Relaxed structures: Fm-3m Al(111) on I4/mmm Mn2Au(110)

3 cells of Al(111) on 1 of Mn2Au(110), with [11-2] along [1-10]; the film is strained by +0.2% and −4.0% in the plane and +1.8% along its normal. The learned potential PET-MAD placed the film on the substrate, for up to three pairs of terminations. DFT then relaxed up to 6 Å on each side of the interface, with the rest of the substrate held and the rest of the film rigid, and the same atoms of each slab alone.

The interface (Al18Au5Mn10), relaxed in r2SCAN+rVV10:
33
Lattice="4.6756 0 0 -2.3378 4.2267 0 0 0 38.4" pbc="T T F"
Au 0 0 7.632
Mn 2.338 1.426 7.632
Mn 0 2.801 7.632
Au 2.338 0 9.97
Mn 0 1.426 9.97
Mn 2.338 2.801 9.97
Au 0 0 12.308
Mn 2.338 1.426 12.308
Mn 0 2.801 12.308
Au 2.348 0.003 14.619
Mn 0.007 1.423 14.635
Mn 2.346 2.811 14.635
Mn 2.33 1.432 16.92
Mn -0.008 2.804 16.919
Au -0.002 0.005 17.016
Al 1.594 0.003 19.185
Al -0.76 1.423 19.185
Al 1.579 2.809 19.184
Al 3.138 0.003 21.5
Al 0.797 1.413 21.501
Al -1.541 2.822 21.506
Al 2.395 1.383 23.853
Al 0.057 2.792 23.853
Al -2.281 4.201 23.853
Al -0.722 1.383 26.189
Al 1.616 2.792 26.189
Al -0.722 4.201 26.189
Al 0.872 1.379 28.524
Al -1.466 2.788 28.524
Al 0.872 4.197 28.524
Al 2.448 1.372 30.874
Al 0.11 2.781 30.874
Al -2.228 4.19 30.874

The strained slab of Fm-3m Al(111) alone (Al18), relaxed in r2SCAN+rVV10:
18
Lattice="4.6756 0 0 -2.3378 4.2267 0 0 0 25.6" pbc="T T F"
Al 1.545 0.009 6.947
Al 3.883 1.418 6.947
Al 1.545 2.827 6.947
Al 3.124 0.005 9.297
Al 0.787 1.414 9.297
Al -1.551 2.823 9.297
Al 0.036 0.006 11.631
Al 2.373 1.415 11.631
Al 0.036 2.823 11.631
Al 1.594 0.006 13.968
Al -0.744 1.415 13.968
Al 1.594 2.823 13.968
Al 3.188 0.002 16.303
Al 0.85 1.411 16.303
Al -1.488 2.819 16.303
Al 2.426 1.404 18.653
Al 0.088 2.812 18.653
Al -2.249 4.221 18.653
